Relaxed structures: Pm-3n Nb3Au(100) on Fm-3m PbTe(100)

4 cells of Nb3Au(100) on 5 of PbTe(100), with [001] along [01-3]; the film is strained by −1.1% and −1.1% in the plane and +1.0% along its normal. The learned potential PET-MAD placed the film on the substrate, for up to three pairs of terminations. DFT then relaxed up to 6 Å on each side of the interface, with the rest of the substrate held and the rest of the film rigid, and the same atoms of each slab alone.

The interface (20 Au, 60 Nb, 35 Pb and 35 Te atoms), relaxed in r2SCAN+rVV10:
150
Lattice="4.6017 9.2034 0 -9.2034 4.6017 0 0 0 48" pbc="T T F"
Te -2.306 2.303 7.344
Te -6.907 6.905 7.344
Te -2.306 6.905 7.344
Te 2.296 6.905 7.344
Te -2.306 11.506 7.344
Pb -0.006 0.011 7.494
Pb -4.607 4.613 7.494
Pb -0.006 4.613 7.494
Pb -4.607 9.214 7.494
Pb -0.006 9.214 7.494
Pb -2.298 2.302 10.466
Pb -6.9 6.903 10.466
Pb -2.298 6.903 10.466
Pb 2.304 6.903 10.466
Pb -2.298 11.505 10.466
Te -4.602 4.597 10.565
Te 0 4.597 10.565
Te -4.602 9.199 10.565
Te 0 9.199 10.565
Te -4.602 13.801 10.565
Pb 0 0 13.859
Te -2.301 2.301 13.859
Pb -4.602 4.602 13.859
Pb 0 4.602 13.859
Te -6.902 6.902 13.859
Te -2.301 6.902 13.859
Te 2.301 6.902 13.859
Pb -4.602 9.203 13.859
Pb 0 9.203 13.859
Te -2.301 11.504 13.859
Te 0 0 17.113
Pb -2.301 2.301 17.113
Te -4.602 4.602 17.113
Te 0 4.602 17.113
Pb -6.902 6.902 17.113
Pb -2.301 6.902 17.113
Pb 2.301 6.902 17.113
Te -4.602 9.203 17.113
Te 0 9.203 17.113
Pb -2.301 11.504 17.113
Pb 0 0 20.366
Te -2.301 2.301 20.366
Pb -4.602 4.602 20.366
Pb 0 4.602 20.366
Te -6.902 6.902 20.366
Te -2.301 6.902 20.366
Te 2.301 6.902 20.366
Pb -4.602 9.203 20.366
Pb 0 9.203 20.366
Te -2.301 11.504 20.366
Te -0.016 4.516 23.436
Pb -2.32 2.282 23.522
Te -4.577 4.627 23.528
Pb -2.272 6.809 23.548
Pb 2.358 6.847 23.492
Pb -6.896 6.966 23.466
Te -0.008 9.229 23.508
Pb -2.282 11.292 23.477
Te 4.522 9.215 23.572
Te -4.614 9.171 23.658
Pb -6.958 4.341 25.874
Te 0.396 6.762 26.215
Pb 2.056 4.487 27.162
Pb -2.235 4.908 27.198
Pb -2.226 8.761 27.542
Pb 2.099 8.883 27.466
Te -4.488 11.734 27.56
Te -5 6.425 27.683
Te 0.189 2.185 27.828
Te -0.668 11.563 27.78
Nb -2.588 2.333 28.939
Nb -7.228 4.554 28.875
Nb -0.251 6.909 28.893
Nb -4.835 9.19 28.939
Nb -0.412 4.028 30.135
Au 1.956 5.645 30.104
Nb -0.282 9.765 30.149
Nb -2.638 10.955 30.136
Nb -2.589 5.195 30.158
Au -0.428 0.991 30.333
Au -4.894 3.514 30.345
Nb -7.268 7.388 30.267
Au -2.58 8.024 30.313
Nb -4.989 12.005 30.307
Nb 1.85 8.539 30.434
Nb -4.926 6.353 30.451
Nb -2.647 2.269 31.505
Nb -7.231 4.633 31.487
Nb -0.282 6.877 31.547
Nb -4.958 9.154 31.518
Nb 0.217 2.305 32.769
Au -1.528 4.601 32.782
Nb 1.369 4.595 32.8
Nb 2.522 6.87 32.761
Nb -2.058 9.217 32.812
Au -3.773 11.496 32.799
Nb -0.924 11.508 32.832
Nb -4.392 4.622 32.89
Nb -3.225 6.922 32.873
Au 0.776 9.234 32.923
Au -6.14 6.915 32.953
Nb 3.683 9.178 32.954
Nb -2.628 2.341 34.18
Nb -7.274 4.568 34.199
Nb -0.36 6.879 34.178
Nb -4.93 9.257 34.183
Au -0.348 1.169 35.467
Au -4.95 3.47 35.467
Nb -0.352 4.045 35.467
Nb -2.642 5.192 35.465
Au 1.953 5.77 35.467
Nb -4.954 6.346 35.467
Nb -7.244 7.493 35.465
Au -2.649 8.071 35.467
Nb 1.949 8.646 35.467
Nb -0.341 9.794 35.465
Nb -2.653 10.947 35.467
Nb -4.943 12.095 35.465
Nb -2.651 2.314 36.82
Nb -7.253 4.615 36.82
Nb -0.35 6.916 36.82
Nb -4.952 9.216 36.82
Au -1.497 4.612 38.016
Au -6.099 6.913 38.016
Au 0.804 9.214 38.016
Au -3.798 11.515 38.016
Nb 0.229 2.319 38.092
Nb -4.372 4.62 38.092
Nb 1.382 4.622 38.088
Nb -3.22 6.922 38.088
Nb 2.53 6.92 38.092
Nb -2.071 9.221 38.092
Nb 3.683 9.223 38.088
Nb -0.919 11.524 38.088
Nb -2.649 2.315 39.502
Nb -7.251 4.616 39.502
Nb -0.349 6.917 39.502
Nb -4.95 9.218 39.502
Nb -0.398 4.068 40.537
Nb -2.596 5.16 40.539
Nb -5 6.369 40.537
Nb -7.198 7.461 40.539
Nb 1.903 8.67 40.537
Nb -0.295 9.762 40.539
Nb -2.699 10.971 40.537
Nb -4.897 12.062 40.539
Au -0.346 1.165 40.671
Au -4.948 3.466 40.671
Au 1.955 5.767 40.671
Au -2.647 8.068 40.671

The strained slab of Pm-3n Nb3Au(100) alone (20 Au and 60 Nb atoms), relaxed in r2SCAN+rVV10:
80
Lattice="4.6017 9.2034 0 -9.2034 4.6017 0 0 0 25.6" pbc="T T F"
Nb -2.718 2.28 6.982
Nb -7.319 4.581 6.982
Nb -0.417 6.882 6.982
Nb -5.019 9.183 6.982
Au -0.417 1.129 7.953
Au -5.019 3.43 7.953
Au 1.884 5.731 7.953
Au -2.718 8.032 7.953
Nb -0.464 4.029 8.233
Nb -2.671 5.133 8.232
Nb -5.066 6.33 8.233
Nb -7.273 7.434 8.232
Nb 1.837 8.631 8.233
Nb -0.37 9.734 8.232
Nb -2.765 10.931 8.233
Nb -4.972 12.035 8.232
Nb -2.718 2.28 9.444
Nb -7.32 4.581 9.444
Nb -0.417 6.882 9.444
Nb -5.019 9.183 9.444
Nb 0.162 2.286 10.702
Nb -4.44 4.587 10.702
Nb 1.306 4.574 10.704
Nb -3.296 6.875 10.704
Nb 2.463 6.888 10.702
Nb -2.139 9.189 10.702
Nb 3.606 9.176 10.704
Nb -0.995 11.477 10.704
Au -1.566 4.581 10.825
Au -6.168 6.882 10.825
Au 0.734 9.183 10.825
Au -3.867 11.483 10.825
Nb -2.718 2.281 12.112
Nb -7.32 4.582 12.112
Nb -0.417 6.883 12.112
Nb -5.019 9.184 12.112
Au -0.418 1.131 13.373
Au -5.02 3.432 13.373
Nb -0.423 4.007 13.373
Nb -2.712 5.155 13.371
Au 1.883 5.733 13.373
Nb -5.024 6.308 13.373
Nb -7.314 7.456 13.371
Au -2.719 8.034 13.373
Nb 1.878 8.609 13.373
Nb -0.411 9.757 13.371
Nb -2.723 10.91 13.373
Nb -5.013 12.057 13.371
Nb -2.722 2.276 14.726
Nb -7.323 4.577 14.726
Nb -0.421 6.878 14.726
Nb -5.022 9.179 14.726
Au -1.567 4.575 15.922
Au -6.169 6.875 15.922
Au 0.734 9.176 15.922
Au -3.868 11.477 15.922
Nb 0.159 2.281 15.998
Nb -4.443 4.582 15.998
Nb 1.312 4.584 15.994
Nb -3.29 6.885 15.994
Nb 2.46 6.883 15.998
Nb -2.142 9.184 15.998
Nb 3.613 9.186 15.994
Nb -0.989 11.486 15.994
Nb -2.72 2.278 17.407
Nb -7.321 4.579 17.407
Nb -0.419 6.879 17.407
Nb -5.02 9.18 17.407
Nb -0.469 4.031 18.443
Nb -2.666 5.122 18.445
Nb -5.07 6.332 18.443
Nb -7.268 7.423 18.445
Nb 1.832 8.632 18.443
Nb -0.365 9.724 18.445
Nb -2.769 10.933 18.443
Nb -4.967 12.025 18.445
Au -0.416 1.127 18.576
Au -5.018 3.428 18.576
Au 1.885 5.729 18.576
Au -2.717 8.03 18.576

The interface (20 Au, 60 Nb, 35 Pb and 35 Te atoms), relaxed in r2SCAN+rVV10:
150
Lattice="4.6017 9.2034 0 -9.2034 4.6017 0 0 0 48" pbc="T T F"
Te -2.306 2.303 7.187
Te -6.907 6.905 7.187
Te -2.306 6.905 7.187
Te 2.296 6.905 7.187
Te -2.306 11.506 7.187
Pb -0.006 0.011 7.337
Pb -4.607 4.613 7.337
Pb -0.006 4.613 7.337
Pb -4.607 9.214 7.337
Pb -0.006 9.214 7.337
Pb -2.298 2.302 10.309
Pb -6.9 6.903 10.309
Pb -2.298 6.903 10.309
Pb 2.304 6.903 10.309
Pb -2.298 11.505 10.309
Te -4.602 4.597 10.409
Te 0 4.597 10.409
Te -4.602 9.199 10.409
Te 0 9.199 10.409
Te -4.602 13.801 10.409
Pb 0 0 13.702
Te -2.301 2.301 13.702
Pb -4.602 4.602 13.702
Pb 0 4.602 13.702
Te -6.902 6.902 13.702
Te -2.301 6.902 13.702
Te 2.301 6.902 13.702
Pb -4.602 9.203 13.702
Pb 0 9.203 13.702
Te -2.301 11.504 13.702
Te 0 0 16.956
Pb -2.301 2.301 16.956
Te -4.602 4.602 16.956
Te 0 4.602 16.956
Pb -6.902 6.902 16.956
Pb -2.301 6.902 16.956
Pb 2.301 6.902 16.956
Te -4.602 9.203 16.956
Te 0 9.203 16.956
Pb -2.301 11.504 16.956
Pb 0 0 20.21
Te -2.301 2.301 20.21
Pb -4.602 4.602 20.21
Pb 0 4.602 20.21
Te -6.902 6.902 20.21
Te -2.301 6.902 20.21
Te 2.301 6.902 20.21
Pb -4.602 9.203 20.21
Pb 0 9.203 20.21
Te -2.301 11.504 20.21
Pb -2.338 2.312 23.327
Te 0.011 4.588 23.29
Pb -6.954 6.791 23.286
Pb 2.202 6.918 23.339
Te -4.568 4.631 23.39
Pb -2.324 6.907 23.375
Te -0.004 9.219 23.386
Te -4.573 9.255 23.353
Pb -2.289 11.532 23.38
Te -4.573 13.779 23.388
Pb -6.328 8.882 26.185
Pb 2.463 9.03 26.465
Te -0.44 2.412 26.57
Te -3.578 7.402 26.709
Te -1.198 11.988 26.737
Te 0.311 5.94 26.789
Pb -2.879 4.168 27.311
Pb -6.822 5.926 27.424
Pb -0.55 8.912 27.435
Te -4.849 11.188 27.811
Nb 0.271 4.035 29.114
Nb -0.883 1.722 29.211
Au -6.082 8.521 29.245
Nb -3.169 8.666 29.215
Nb -4.248 6.307 29.349
Au -1.375 6.328 29.34
Nb 1.526 6.321 29.275
Nb -2.089 10.926 29.257
Au 0.91 10.853 29.313
Nb -5.393 3.961 29.364
Au -8.265 4.136 29.379
Nb 2.683 8.576 29.429
Nb -2.636 4.032 30.467
Nb -7.222 6.37 30.534
Nb -0.251 8.61 30.546
Nb -4.849 10.874 30.623
Au -0.353 2.902 31.785
Nb 1.971 4.566 31.795
Nb -2.631 6.837 31.797
Nb -0.266 11.556 31.797
Au -4.989 5.215 31.909
Nb -0.268 5.759 31.867
Au 2.022 7.431 31.927
Nb -4.873 8.115 31.858
Nb 4.281 9.222 31.891
Au -2.502 9.714 31.867
Nb 1.992 10.323 31.897
Nb -2.625 12.576 31.921
Nb -2.636 4.036 33.169
Nb -7.263 6.339 33.183
Nb -0.291 8.609 33.186
Nb -4.865 10.904 33.22
Nb -0.903 1.734 34.469
Nb -5.504 4.035 34.469
Nb 0.244 4.024 34.469
Nb -4.357 6.325 34.469
Au -1.48 6.328 34.468
Nb 1.398 6.335 34.469
Au -6.082 8.629 34.468
Nb -3.204 8.636 34.469
Nb 2.545 8.626 34.469
Nb -2.056 10.927 34.469
Au 0.821 10.93 34.468
Au -3.781 13.231 34.468
Nb -2.632 4.029 35.783
Nb -7.234 6.33 35.783
Nb -0.331 8.631 35.783
Nb -4.933 10.931 35.783
Au -0.33 2.874 37.051
Nb 1.977 4.597 37.117
Au -4.932 5.175 37.051
Nb -0.336 5.752 37.116
Nb -2.625 6.898 37.117
Au 1.97 7.476 37.051
Nb -4.937 8.053 37.116
Nb 4.277 9.199 37.117
Au -2.631 9.777 37.051
Nb 1.965 10.354 37.116
Nb -0.324 11.5 37.117
Nb -2.636 12.654 37.116
Nb -2.633 4.019 38.415
Nb -7.234 6.319 38.415
Nb -0.332 8.62 38.415
Nb -4.933 10.921 38.415
Nb -0.89 1.756 39.616
Nb 0.234 3.993 39.62
Nb -5.492 4.056 39.616
Nb -4.368 6.294 39.62
Nb 1.411 6.357 39.616
Nb 2.534 8.595 39.62
Nb -3.191 8.658 39.616
Nb -2.067 10.896 39.62
Au -1.481 6.312 39.808
Au -6.083 8.613 39.808
Au 0.819 10.914 39.808
Au -3.782 13.215 39.808
Nb -2.643 4.012 40.843
Nb -7.244 6.313 40.843
Nb -0.342 8.614 40.843
Nb -4.944 10.915 40.843

The strained slab of Pm-3n Nb3Au(100) alone (20 Au and 60 Nb atoms), relaxed in r2SCAN+rVV10:
80
Lattice="4.6017 9.2034 0 -9.2034 4.6017 0 0 0 25.6" pbc="T T F"
Au -1.411 6.324 7.009
Au -6.012 8.625 7.009
Au 0.89 10.926 7.009
Au -3.711 13.226 7.009
Nb -0.834 1.724 7.163
Nb -5.436 4.025 7.163
Nb 0.315 4.022 7.162
Nb -4.287 6.322 7.162
Nb 1.466 6.326 7.163
Nb -3.135 8.627 7.163
Nb 2.616 8.623 7.162
Nb -1.986 10.924 7.162
Nb -2.56 4.023 8.209
Nb -7.162 6.324 8.209
Nb -0.259 8.624 8.209
Nb -4.861 10.925 8.209
Nb 2.021 4.61 9.601
Nb -0.24 5.739 9.601
Nb -2.581 6.91 9.601
Nb -4.841 8.04 9.601
Nb 4.322 9.211 9.601
Nb 2.061 10.341 9.601
Nb -0.28 11.512 9.601
Nb -2.54 12.641 9.601
Au -0.259 2.873 9.674
Au -4.861 5.174 9.674
Au 2.042 7.475 9.674
Au -2.56 9.776 9.674
Nb -2.561 4.023 10.914
Nb -7.163 6.324 10.914
Nb -0.26 8.625 10.914
Nb -4.862 10.926 10.914
Nb -0.834 1.73 12.216
Nb -5.435 4.03 12.216
Nb 0.313 4.02 12.216
Nb -4.288 6.321 12.216
Au -1.411 6.324 12.215
Nb 1.467 6.331 12.216
Au -6.013 8.625 12.215
Nb -3.135 8.632 12.216
Nb 2.614 8.622 12.216
Nb -1.987 10.923 12.216
Au 0.89 10.926 12.215
Au -3.712 13.227 12.215
Nb -2.563 4.025 13.53
Nb -7.165 6.326 13.53
Nb -0.262 8.627 13.53
Nb -4.864 10.927 13.53
Au -0.261 2.87 14.798
Au -4.863 5.171 14.798
Au 2.039 7.472 14.798
Au -2.562 9.773 14.798
Nb 2.046 4.593 14.864
Nb -0.267 5.748 14.863
Nb -2.556 6.894 14.864
Nb -4.868 8.049 14.863
Nb 4.346 9.195 14.864
Nb 2.034 10.349 14.863
Nb -0.255 11.496 14.864
Nb -2.567 12.65 14.863
Nb -2.564 4.014 16.162
Nb -7.165 6.315 16.162
Nb -0.263 8.616 16.162
Nb -4.864 10.917 16.162
Nb -0.821 1.751 17.363
Nb 0.303 3.989 17.367
Nb -5.423 4.052 17.363
Nb -4.299 6.29 17.367
Nb 1.48 6.353 17.363
Nb 2.603 8.591 17.367
Nb -3.122 8.654 17.363
Nb -1.998 10.892 17.367
Au -1.412 6.308 17.555
Au -6.014 8.609 17.555
Au 0.888 10.91 17.555
Au -3.713 13.211 17.555
Nb -2.574 4.008 18.59
Nb -7.175 6.309 18.59
Nb -0.273 8.61 18.59
Nb -4.875 10.911 18.59
